Relaxed structures: Fm-3m Al(111) on Fm-3m Na2Te(111)

13 cells of Al(111) on 4 of Na2Te(111), with [13-4] along [10-1]; the film is strained by +0.7% and +0.7% in the plane and −0.4% along its normal. The learned potential PET-MAD placed the film on the substrate, for up to three pairs of terminations. DFT then relaxed up to 6 Å on each side of the interface, with the rest of the substrate held and the rest of the film rigid, and the same atoms of each slab alone.

The interface (Al78Na40Te20), relaxed in r2SCAN+rVV10:
138
Lattice="10.2155 0 0 -5.1078 8.8469 0 0 0 46.08" pbc="T T F"
Na 2.556 1.477 6.662
Na 7.664 1.477 6.662
Na 0.002 5.901 6.662
Na 5.11 5.901 6.662
Te 0.004 2.951 7.532
Te 5.112 2.951 7.532
Te -2.55 7.375 7.532
Te 2.558 7.375 7.532
Na 0.007 0.006 8.632
Na 5.115 0.006 8.632
Na -2.547 4.429 8.632
Na 2.561 4.429 8.632
Na -0.004 2.945 10.694
Na 5.103 2.945 10.694
Na -2.558 7.369 10.694
Na 2.549 7.369 10.694
Te 0 0 11.743
Te 5.108 0 11.743
Te -2.554 4.423 11.743
Te 2.554 4.423 11.743
Na 2.554 1.474 12.786
Na 7.662 1.474 12.786
Na 0 5.898 12.786
Na 5.108 5.898 12.786
Na 0 0 14.871
Na 5.108 0 14.871
Na -2.554 4.423 14.871
Na 2.554 4.423 14.871
Te 2.554 1.474 15.914
Te 7.662 1.474 15.914
Te 0 5.898 15.914
Te 5.108 5.898 15.914
Na 0 2.949 16.956
Na 5.108 2.949 16.956
Na -2.554 7.372 16.956
Na 2.554 7.372 16.956
Na 2.554 1.474 19.041
Na 7.662 1.474 19.041
Na 0 5.898 19.041
Na 5.108 5.898 19.041
Te 0 2.949 20.084
Te 5.108 2.949 20.084
Te -2.554 7.372 20.084
Te 2.554 7.372 20.084
Na 5.107 0.001 21.099
Na 2.556 4.423 21.098
Na 7.662 4.418 21.096
Na 5.108 8.844 21.117
Na 5.112 2.942 23.152
Na 0.016 2.954 23.218
Na -2.529 7.351 23.213
Na 2.542 7.363 23.218
Te -2.533 4.402 24.174
Te 2.56 4.431 24.179
Te -0.006 8.84 24.181
Te -5.094 8.828 24.464
Na 0.002 5.893 25.137
Na 7.552 1.502 25.165
Na 2.647 1.554 25.171
Na 5.146 5.759 25.151
Al -5.05 8.772 27.406
Al 5.547 1.275 27.993
Al 0.847 2.635 28.02
Al 3.608 3.327 28.018
Al 6.362 3.984 27.992
Al -1.129 4.686 28.038
Al 1.637 5.348 28.024
Al -3.091 6.726 28.018
Al -0.318 7.412 28.039
Al 2.429 8.089 28.027
Al 2.784 0.571 28.11
Al 8.346 1.94 28.112
Al 4.386 6.072 28.106
Al 7.133 0.806 30.35
Al -0.305 1.47 30.337
Al 5.171 2.854 30.335
Al -1.507 6.263 30.348
Al 3.996 7.639 30.343
Al -3.5 8.29 30.339
Al 4.388 0.129 30.365
Al 2.415 2.173 30.354
Al 7.916 3.533 30.361
Al 0.448 4.216 30.352
Al 3.202 4.892 30.37
Al 5.955 5.569 30.351
Al 1.243 6.924 30.353
Al 8.714 0.357 32.625
Al 1.248 1.038 32.625
Al 3.999 1.718 32.625
Al 6.749 2.399 32.625
Al -0.716 3.079 32.625
Al 2.034 3.76 32.625
Al 4.785 4.44 32.625
Al -2.681 5.121 32.625
Al 0.07 5.801 32.625
Al 2.82 6.482 32.625
Al 5.57 7.162 32.625
Al -1.895 7.843 32.625
Al 0.856 8.524 32.625
Al 2.82 0.584 34.913
Al 5.57 1.265 34.913
Al 8.321 1.945 34.913
Al 0.856 2.626 34.913
Al 3.606 3.306 34.913
Al 6.356 3.987 34.913
Al -1.109 4.667 34.913
Al 1.641 5.348 34.913
Al 4.392 6.028 34.913
Al -3.073 6.709 34.913
Al -0.323 7.389 34.913
Al 2.427 8.07 34.913
Al -5.038 8.75 34.913
Al 4.395 0.126 37.197
Al 7.145 0.806 37.197
Al -0.32 1.487 37.197
Al 2.43 2.167 37.197
Al 5.181 2.848 37.197
Al 7.931 3.528 37.197
Al 0.466 4.209 37.197
Al 3.216 4.89 37.197
Al 5.966 5.57 37.197
Al -1.499 6.251 37.197
Al 1.252 6.931 37.197
Al 4.002 7.612 37.197
Al -3.463 8.292 37.197
Al 8.715 0.347 39.506
Al 1.25 1.027 39.506
Al 4 1.708 39.506
Al 6.75 2.388 39.506
Al -0.715 3.069 39.506
Al 2.035 3.749 39.506
Al 4.786 4.43 39.506
Al -2.68 5.11 39.506
Al 0.071 5.791 39.506
Al 2.821 6.471 39.506
Al 5.572 7.152 39.506
Al -1.894 7.832 39.506
Al 0.857 8.513 39.506

The strained slab of Fm-3m Al(111) alone (Al78), relaxed in r2SCAN+rVV10:
78
Lattice="10.2155 0 0 -5.1078 8.8469 0 0 0 25.6" pbc="T T F"
Al 2.819 0.587 7.062
Al 5.569 1.268 7.062
Al 8.319 1.948 7.062
Al 0.854 2.629 7.062
Al 3.604 3.309 7.062
Al 6.355 3.99 7.062
Al -1.11 4.67 7.062
Al 1.64 5.351 7.062
Al 4.39 6.032 7.062
Al -3.075 6.712 7.062
Al -0.325 7.393 7.062
Al 2.426 8.073 7.062
Al -5.04 8.754 7.062
Al 4.383 0.124 9.386
Al 7.133 0.804 9.386
Al -0.332 1.485 9.386
Al 2.418 2.165 9.386
Al 5.169 2.846 9.386
Al 7.919 3.526 9.386
Al 0.454 4.207 9.386
Al 3.204 4.887 9.386
Al 5.955 5.568 9.386
Al -1.511 6.249 9.386
Al 1.24 6.929 9.386
Al 3.99 7.61 9.386
Al -3.475 8.29 9.386
Al 8.712 0.354 11.656
Al 1.247 1.035 11.656
Al 3.998 1.715 11.656
Al 6.748 2.396 11.656
Al -0.717 3.076 11.656
Al 2.033 3.757 11.656
Al 4.783 4.438 11.656
Al -2.682 5.118 11.656
Al 0.069 5.799 11.656
Al 2.819 6.479 11.656
Al 5.569 7.16 11.656
Al -1.896 7.84 11.656
Al 0.854 8.521 11.656
Al 2.819 0.581 13.944
Al 5.569 1.262 13.944
Al 8.32 1.942 13.944
Al 0.854 2.623 13.944
Al 3.605 3.303 13.944
Al 6.355 3.984 13.944
Al -1.11 4.664 13.944
Al 1.64 5.345 13.944
Al 4.39 6.026 13.944
Al -3.075 6.706 13.944
Al -0.324 7.386 13.944
Al 2.426 8.067 13.944
Al -5.039 8.748 13.944
Al 4.394 0.123 16.228
Al 7.144 0.804 16.228
Al -0.321 1.484 16.228
Al 2.429 2.165 16.228
Al 5.18 2.845 16.228
Al 7.93 3.526 16.228
Al 0.465 4.206 16.228
Al 3.215 4.887 16.228
Al 5.965 5.567 16.228
Al -1.5 6.248 16.228
Al 1.251 6.928 16.228
Al 4.001 7.609 16.228
Al -3.464 8.289 16.228
Al 8.714 0.344 18.537
Al 1.248 1.024 18.537
Al 3.999 1.705 18.537
Al 6.749 2.385 18.537
Al -0.716 3.066 18.537
Al 2.034 3.747 18.537
Al 4.785 4.427 18.537
Al -2.681 5.107 18.537
Al 0.07 5.788 18.537
Al 2.82 6.469 18.537
Al 5.57 7.149 18.537
Al -1.895 7.83 18.537
Al 0.856 8.51 18.537
